Relaxed structures: Pm-3n Mo3Ge(100) on Pnma Ni2Si(001)

3 cells of Mo3Ge(100) on 4 of Ni2Si(001), with [010] along [100]; the film is strained by +0.0% and −0.4% in the plane and +0.3% along its normal. The learned potential PET-MAD placed the film on the substrate, for up to three pairs of terminations. DFT then relaxed up to 6 Å on each side of the interface, with the rest of the substrate held and the rest of the film rigid, and the same atoms of each slab alone.

The interface (15 Ge, 45 Mo, 64 Ni and 32 Si atoms), relaxed in r2SCAN+rVV10:
156
Lattice="0 4.9128 0 -14.7919 0 0 0 0 38.4" pbc="T T F"
Ni -13.869 4.707 6.697
Ni -10.171 4.707 6.697
Ni -6.473 4.707 6.697
Ni -2.775 4.707 6.697
Si -12.019 0.964 7.181
Si -8.322 0.964 7.181
Si -4.623 0.964 7.181
Si -0.926 0.964 7.181
Ni -12.021 3.278 7.56
Ni -8.323 3.278 7.56
Ni -4.625 3.278 7.56
Ni -0.927 3.278 7.56
Ni -13.869 1.688 8.354
Ni -10.171 1.688 8.354
Ni -6.473 1.688 8.354
Ni -2.775 1.688 8.354
Si -13.868 3.917 8.78
Si -10.17 3.917 8.78
Si -6.472 3.917 8.78
Si -2.774 3.917 8.78
Ni -12.021 0.258 9.469
Ni -8.323 0.258 9.469
Ni -4.625 0.258 9.469
Ni -0.927 0.258 9.469
Ni -12.019 2.707 10.021
Ni -8.322 2.707 10.021
Ni -4.624 2.707 10.021
Ni -0.926 2.707 10.021
Si -13.868 1.476 10.659
Si -10.17 1.476 10.659
Si -6.472 1.476 10.659
Si -2.774 1.476 10.659
Ni -13.869 4.104 11.053
Ni -10.171 4.104 11.053
Ni -6.473 4.104 11.053
Ni -2.775 4.104 11.053
Ni -12.018 0.84 11.886
Ni -8.32 0.84 11.886
Ni -4.622 0.84 11.886
Ni -0.924 0.84 11.886
Si -12.018 3.483 12.266
Si -8.32 3.483 12.266
Si -4.622 3.483 12.266
Si -0.924 3.483 12.266
Ni -13.867 2.246 12.913
Ni -10.169 2.246 12.913
Ni -6.471 2.246 12.913
Ni -2.773 2.246 12.913
Ni -13.867 4.702 13.521
Ni -10.169 4.702 13.521
Ni -6.471 4.702 13.521
Ni -2.773 4.702 13.521
Si -12.018 1.026 14.167
Si -8.32 1.026 14.167
Si -4.622 1.026 14.167
Si -0.924 1.026 14.167
Ni -8.32 3.303 14.46
Ni -12.051 3.304 14.55
Ni -4.589 3.304 14.55
Ni -0.924 3.296 14.579
Ni -13.873 1.623 15.415
Ni -10.213 1.588 15.363
Ni -6.427 1.588 15.363
Ni -2.767 1.623 15.415
Si -10.203 3.861 15.747
Si -6.436 3.861 15.748
Si -13.884 3.886 15.836
Si -2.755 3.886 15.836
Ni -8.32 0.124 16.279
Ni -12.041 0.225 16.447
Ni -4.598 0.225 16.447
Ni -0.924 0.225 16.451
Ni -8.32 2.561 16.7
Ni -12.04 2.679 17.027
Ni -4.598 2.679 17.027
Ni -0.923 2.685 17.128
Si -10.203 1.491 17.641
Si -6.435 1.492 17.641
Si -13.85 1.388 17.726
Si -2.788 1.388 17.726
Ni -10.264 4.132 18.061
Ni -6.372 4.132 18.062
Ni -13.784 4.065 18.163
Ni -2.853 4.065 18.163
Ni -8.319 0.833 18.594
Si -8.318 3.318 18.716
Ni -0.922 0.817 18.971
Ni -11.967 0.939 19.006
Ni -4.67 0.939 19.006
Si -11.879 3.259 19.444
Si -4.757 3.259 19.445
Si -0.922 3.602 19.387
Ni -14.009 2.237 19.905
Ni -2.627 2.238 19.905
Ni -9.881 2.258 19.93
Ni -6.755 2.258 19.93
Mo -13.444 4.722 20.755
Mo -8.317 4.692 20.772
Mo -3.192 4.722 20.755
Mo -0.921 0.95 21.898
Ge -8.317 2.232 21.904
Mo -10.825 0.994 21.98
Mo -5.809 0.995 21.98
Mo -0.921 3.436 21.971
Mo -10.825 3.497 21.988
Mo -5.809 3.498 21.988
Ge -13.225 2.234 22.062
Ge -3.41 2.234 22.062
Mo -13.267 4.688 23.211
Mo -8.317 4.684 23.207
Mo -3.367 4.688 23.211
Mo -14.486 2.228 24.448
Mo -9.545 2.232 24.406
Mo -7.089 2.232 24.406
Mo -2.148 2.228 24.448
Ge -10.789 4.694 24.443
Ge -5.844 4.694 24.443
Ge -0.921 4.693 24.413
Mo -12.009 2.232 24.455
Mo -4.625 2.232 24.455
Mo -13.25 4.683 25.69
Mo -8.317 4.692 25.673
Mo -3.383 4.683 25.69
Mo -10.782 1.003 26.895
Mo -5.852 1.003 26.895
Mo -0.921 1.003 26.895
Ge -13.248 2.23 26.895
Ge -8.318 2.23 26.895
Ge -3.387 2.23 26.895
Mo -10.782 3.458 26.895
Mo -5.852 3.458 26.895
Mo -0.921 3.458 26.895
Mo -13.246 4.686 28.178
Mo -8.315 4.686 28.178
Mo -3.384 4.686 28.178
Mo -14.477 2.229 29.316
Mo -12.022 2.229 29.314
Mo -9.546 2.229 29.316
Mo -7.091 2.229 29.314
Mo -4.615 2.229 29.316
Mo -2.161 2.229 29.314
Ge -10.78 4.686 29.256
Ge -5.849 4.686 29.256
Ge -0.918 4.686 29.256
Mo -13.244 4.687 30.739
Mo -8.313 4.687 30.739
Mo -3.382 4.687 30.739
Mo -10.779 1.008 31.537
Mo -5.848 1.008 31.537
Mo -0.918 1.008 31.537
Mo -10.776 3.447 31.538
Mo -5.846 3.447 31.538
Mo -0.915 3.447 31.538
Ge -13.243 2.229 31.749
Ge -8.313 2.229 31.749
Ge -3.382 2.229 31.749

The strained slab of Pm-3n Mo3Ge(100) alone (15 Ge and 45 Mo atoms), relaxed in r2SCAN+rVV10:
60
Lattice="0 4.9128 0 -14.7919 0 0 0 0 24" pbc="T T F"
Mo -13.215 4.705 6.576
Mo -8.282 4.705 6.576
Mo -3.353 4.705 6.576
Ge -13.252 2.249 7.465
Ge -8.322 2.249 7.465
Ge -3.391 2.249 7.465
Mo -10.782 1.028 7.695
Mo -5.851 1.028 7.695
Mo -0.921 1.028 7.695
Mo -10.782 3.473 7.694
Mo -5.851 3.473 7.694
Mo -0.921 3.473 7.694
Mo -13.244 4.707 8.887
Mo -8.313 4.707 8.887
Mo -3.383 4.707 8.887
Mo -14.465 2.251 10.08
Mo -12.021 2.251 10.08
Mo -9.535 2.251 10.08
Mo -7.091 2.251 10.08
Mo -4.604 2.251 10.08
Mo -2.16 2.251 10.08
Ge -10.779 4.707 10.11
Ge -5.848 4.707 10.11
Ge -0.918 4.707 10.11
Mo -13.244 4.707 11.383
Mo -8.313 4.707 11.383
Mo -3.383 4.707 11.383
Mo -10.778 1.023 12.563
Mo -5.847 1.023 12.563
Mo -0.917 1.023 12.563
Ge -13.244 2.25 12.562
Ge -8.313 2.25 12.562
Ge -3.382 2.25 12.562
Mo -10.778 3.479 12.563
Mo -5.847 3.479 12.563
Mo -0.917 3.479 12.563
Mo -13.241 4.707 13.845
Mo -8.311 4.707 13.845
Mo -3.38 4.707 13.845
Ge -10.775 4.706 14.923
Ge -5.845 4.706 14.923
Ge -0.914 4.706 14.923
Mo -14.472 2.249 14.983
Mo -12.017 2.249 14.981
Mo -9.542 2.249 14.983
Mo -7.087 2.249 14.981
Mo -4.611 2.249 14.983
Mo -2.156 2.249 14.981
Mo -13.239 4.707 16.406
Mo -8.309 4.707 16.406
Mo -3.378 4.707 16.406
Mo -10.775 1.028 17.204
Mo -5.844 1.028 17.204
Mo -0.913 1.028 17.204
Mo -10.772 3.467 17.205
Mo -5.841 3.467 17.205
Mo -0.911 3.467 17.205
Ge -13.239 2.25 17.417
Ge -8.309 2.25 17.417
Ge -3.378 2.25 17.417

The interface (15 Ge, 45 Mo, 64 Ni and 32 Si atoms), relaxed in r2SCAN+rVV10:
156
Lattice="0 4.9128 0 -14.7919 0 0 0 0 38.4" pbc="T T F"
Ni -13.867 1.605 6.691
Ni -10.169 1.605 6.691
Ni -6.471 1.605 6.691
Ni -2.773 1.605 6.691
Si -13.867 3.96 6.9
Si -10.169 3.96 6.9
Si -6.471 3.96 6.9
Si -2.773 3.96 6.9
Ni -12.019 0.251 7.63
Ni -8.322 0.251 7.63
Ni -4.624 0.251 7.63
Ni -0.926 0.251 7.63
Ni -12.019 2.745 7.993
Ni -8.321 2.745 7.993
Ni -4.623 2.745 7.993
Ni -0.925 2.745 7.993
Si -13.866 1.534 8.859
Si -10.168 1.534 8.859
Si -6.47 1.534 8.859
Si -2.772 1.534 8.859
Ni -13.868 4.099 9.2
Ni -10.17 4.099 9.2
Ni -6.472 4.099 9.2
Ni -2.774 4.099 9.2
Ni -12.017 0.856 10.032
Ni -8.319 0.856 10.032
Ni -4.621 0.856 10.032
Ni -0.923 0.856 10.032
Si -12.017 3.449 10.362
Si -8.319 3.449 10.362
Si -4.621 3.449 10.362
Si -0.923 3.449 10.362
Ni -13.867 2.253 11.084
Ni -10.169 2.253 11.084
Ni -6.471 2.253 11.084
Ni -2.773 2.253 11.084
Ni -13.867 4.702 11.647
Ni -10.169 4.702 11.647
Ni -6.471 4.702 11.647
Ni -2.773 4.702 11.647
Si -12.018 1.026 12.293
Si -8.32 1.026 12.293
Si -4.622 1.026 12.293
Si -0.924 1.026 12.293
Ni -12.018 3.296 12.673
Ni -8.32 3.296 12.673
Ni -4.622 3.296 12.673
Ni -0.924 3.296 12.673
Ni -13.867 1.616 13.51
Ni -10.169 1.616 13.51
Ni -6.471 1.616 13.51
Ni -2.773 1.616 13.51
Si -13.867 3.886 13.89
Si -10.169 3.886 13.89
Si -6.471 3.886 13.89
Si -2.773 3.886 13.89
Ni -0.92 0.191 14.422
Ni -4.639 0.224 14.541
Ni -12.009 0.223 14.552
Ni -8.318 0.226 14.566
Ni -0.909 2.681 15.136
Ni -11.959 2.679 15.175
Ni -8.303 2.68 15.182
Ni -4.676 2.682 15.177
Si -13.787 1.419 15.748
Si -2.85 1.382 15.72
Si -10.128 1.431 15.849
Si -6.48 1.431 15.831
Ni -2.814 4.047 16.098
Ni -13.796 4.058 16.19
Ni -10.132 4.072 16.18
Ni -6.484 4.076 16.236
Ni -0.918 0.769 16.704
Ni -11.961 0.864 17.085
Ni -8.279 0.874 17.121
Ni -4.669 0.865 17.082
Si -11.968 3.542 17.543
Si -8.289 3.49 17.537
Si -4.659 3.528 17.541
Si -0.877 3.532 17.452
Ni -2.767 2.289 17.816
Ni -13.799 2.202 17.949
Ni -10.144 2.277 18.134
Ni -6.444 2.197 18.19
Ni -2.725 4.752 18.397
Ni -10.121 4.795 18.523
Si -0.885 1.256 18.732
Ni -13.899 4.614 18.703
Ni -6.412 4.586 18.757
Si -12.355 1.102 19.531
Si -7.983 1.074 19.547
Ni -1.377 3.304 19.845
Si -2.941 1.403 19.907
Ni -11.701 3.403 19.873
Ni -8.604 3.377 19.86
Ni -4.133 3.408 19.851
Mo -5.335 1.027 20.599
Mo -10.174 1.134 20.727
Mo -0.231 0.95 20.913
Ge -0.238 3.433 21.913
Ge -10.151 3.535 21.866
Ge -5.264 3.482 21.891
Mo -12.605 2.221 22.027
Mo -7.694 2.237 21.994
Mo -12.633 4.685 21.979
Mo -7.677 4.701 21.951
Mo -2.751 4.741 22.019
Mo -2.749 2.295 22.138
Mo -5.238 1.017 23.123
Mo -10.135 1.024 23.203
Mo -0.284 1.013 23.299
Ge -12.598 1.016 24.448
Ge -7.667 1.021 24.43
Mo -13.842 3.478 24.446
Mo -11.365 3.478 24.421
Mo -8.919 3.482 24.419
Mo -6.452 3.481 24.413
Mo -4.005 3.486 24.422
Mo -1.507 3.483 24.441
Ge -2.776 1.01 24.469
Mo -10.138 1.022 25.675
Mo -5.225 1.031 25.659
Mo -0.286 1.029 25.713
Mo -12.615 2.255 26.895
Mo -7.684 2.255 26.895
Mo -2.754 2.255 26.895
Ge -10.15 3.482 26.894
Ge -5.219 3.482 26.894
Ge -0.289 3.482 26.894
Mo -12.615 4.711 26.895
Mo -7.684 4.711 26.895
Mo -2.754 4.711 26.895
Mo -10.148 1.026 28.177
Mo -5.217 1.026 28.177
Mo -0.286 1.026 28.177
Ge -12.612 1.025 29.256
Ge -7.682 1.025 29.256
Ge -2.751 1.025 29.256
Mo -13.854 3.481 29.314
Mo -11.379 3.481 29.316
Mo -8.924 3.481 29.314
Mo -6.448 3.481 29.316
Mo -3.993 3.481 29.314
Mo -1.517 3.481 29.316
Mo -10.146 1.027 30.739
Mo -5.215 1.027 30.739
Mo -0.284 1.027 30.739
Mo -12.611 2.26 31.536
Mo -7.681 2.26 31.536
Mo -2.75 2.26 31.536
Mo -12.609 4.699 31.537
Mo -7.678 4.699 31.537
Mo -2.748 4.699 31.537
Ge -10.145 3.481 31.749
Ge -5.215 3.481 31.749
Ge -0.284 3.481 31.749

The interface (15 Ge, 45 Mo, 64 Ni and 32 Si atoms), relaxed in r2SCAN+rVV10:
156
Lattice="0 4.9128 0 -14.7919 0 0 0 0 38.4" pbc="T T F"
Ni -12.018 0.114 6.751
Ni -8.32 0.114 6.751
Ni -4.622 0.114 6.751
Ni -0.924 0.114 6.751
Ni -12.019 2.608 7.21
Ni -8.321 2.608 7.21
Ni -4.623 2.608 7.21
Ni -0.925 2.608 7.21
Si -13.868 1.34 7.525
Si -10.17 1.34 7.525
Si -6.472 1.34 7.525
Si -2.774 1.34 7.525
Ni -13.867 4.005 8.07
Ni -10.169 4.005 8.07
Ni -6.471 4.005 8.07
Ni -2.774 4.005 8.07
Ni -12.019 0.775 9.004
Ni -8.321 0.775 9.004
Ni -4.623 0.775 9.004
Ni -0.925 0.775 9.004
Si -12.017 3.423 9.316
Si -8.319 3.423 9.316
Si -4.622 3.423 9.316
Si -0.923 3.423 9.316
Ni -13.867 2.183 9.967
Ni -10.169 2.183 9.967
Ni -6.471 2.183 9.967
Ni -2.773 2.183 9.967
Ni -13.869 4.636 10.556
Ni -10.171 4.636 10.556
Ni -6.473 4.636 10.556
Ni -2.775 4.636 10.556
Si -12.018 0.968 11.233
Si -8.32 0.968 11.233
Si -4.622 0.968 11.233
Si -0.924 0.968 11.233
Ni -12.019 3.257 11.597
Ni -8.321 3.257 11.597
Ni -4.623 3.257 11.597
Ni -0.925 3.257 11.597
Ni -13.867 1.616 12.427
Ni -10.169 1.616 12.427
Ni -6.471 1.616 12.427
Ni -2.773 1.616 12.427
Si -13.867 3.886 12.807
Si -10.169 3.886 12.807
Si -6.471 3.886 12.807
Si -2.773 3.886 12.807
Ni -12.018 0.21 13.454
Ni -8.32 0.21 13.454
Ni -4.622 0.21 13.454
Ni -0.924 0.21 13.454
Ni -12.018 2.667 14.062
Ni -8.32 2.667 14.062
Ni -4.622 2.667 14.062
Ni -0.924 2.667 14.062
Si -13.873 1.44 14.711
Si -10.163 1.439 14.711
Si -6.474 1.418 14.695
Si -2.77 1.418 14.695
Ni -6.504 4.049 15.085
Ni -2.74 4.048 15.085
Ni -13.874 4.063 15.148
Ni -10.162 4.063 15.148
Ni -12.019 0.813 15.891
Ni -8.316 0.796 15.892
Ni -0.928 0.796 15.892
Ni -4.622 0.852 15.908
Si -4.622 3.506 16.248
Si -12.018 3.449 16.299
Si -8.348 3.4 16.399
Si -0.895 3.402 16.401
Ni -13.845 2.102 17.033
Ni -10.191 2.102 17.03
Ni -6.451 2.237 16.952
Ni -2.79 2.237 16.952
Ni -6.466 4.713 17.47
Ni -2.779 4.713 17.468
Ni -14.046 4.55 17.8
Ni -9.981 4.549 17.801
Si -8.277 1.207 18.05
Si -0.965 1.201 18.049
Si -12.014 0.72 18.148
Si -4.621 0.916 18.242
Ni -12.015 3.117 18.487
Ni -4.62 3.192 18.504
Ni -8.685 2.818 19.52
Ni -0.55 2.816 19.516
Si -6.632 3.787 19.509
Si -2.602 3.785 19.505
Ni -6.408 1.472 19.572
Ni -2.829 1.47 19.571
Ni -13.242 1.535 19.907
Ni -10.785 1.536 19.906
Si -13.383 3.965 20.072
Si -10.645 3.966 20.071
Mo -8.594 0.33 20.313
Mo -0.642 0.329 20.313
Mo -4.616 4.638 20.746
Ge -4.617 2.004 21.884
Mo -7.111 3.044 21.948
Mo -2.123 3.045 21.946
Mo -12.013 0.442 22.007
Ge -14.484 1.855 22.046
Ge -9.543 1.855 22.047
Mo -12.013 2.91 22.007
Mo -6.898 0.576 22.117
Mo -2.336 0.576 22.117
Mo -14.501 4.239 23.018
Mo -9.525 4.239 23.018
Mo -4.617 4.235 23.262
Mo -13.248 1.769 24.426
Mo -10.779 1.769 24.426
Mo -8.295 1.786 24.444
Mo -0.939 1.786 24.444
Ge -12.013 4.22 24.413
Ge -7.11 4.227 24.443
Ge -2.124 4.226 24.442
Mo -5.829 1.803 24.458
Mo -3.406 1.803 24.458
Mo -14.463 4.256 25.563
Mo -9.563 4.256 25.563
Mo -4.617 4.251 25.69
Mo -12.013 0.568 26.871
Mo -7.082 0.568 26.871
Mo -2.152 0.568 26.871
Ge -14.479 1.795 26.87
Ge -9.548 1.795 26.87
Ge -4.618 1.795 26.87
Mo -12.013 3.024 26.871
Mo -7.083 3.024 26.871
Mo -2.152 3.024 26.871
Mo -14.476 4.252 28.153
Mo -9.546 4.252 28.153
Mo -4.615 4.252 28.153
Ge -12.01 4.251 29.231
Ge -7.08 4.251 29.231
Ge -2.149 4.251 29.231
Mo -13.253 1.794 29.289
Mo -10.777 1.794 29.291
Mo -8.322 1.794 29.289
Mo -5.846 1.794 29.291
Mo -3.391 1.794 29.289
Mo -0.916 1.794 29.291
Mo -14.474 4.253 30.714
Mo -9.544 4.253 30.714
Mo -4.613 4.253 30.714
Mo -12.01 0.573 31.512
Mo -7.079 0.573 31.512
Mo -2.148 0.573 31.512
Mo -12.007 3.013 31.513
Mo -7.077 3.013 31.513
Mo -2.146 3.013 31.513
Ge -14.474 1.795 31.725
Ge -9.544 1.795 31.725
Ge -4.613 1.795 31.725
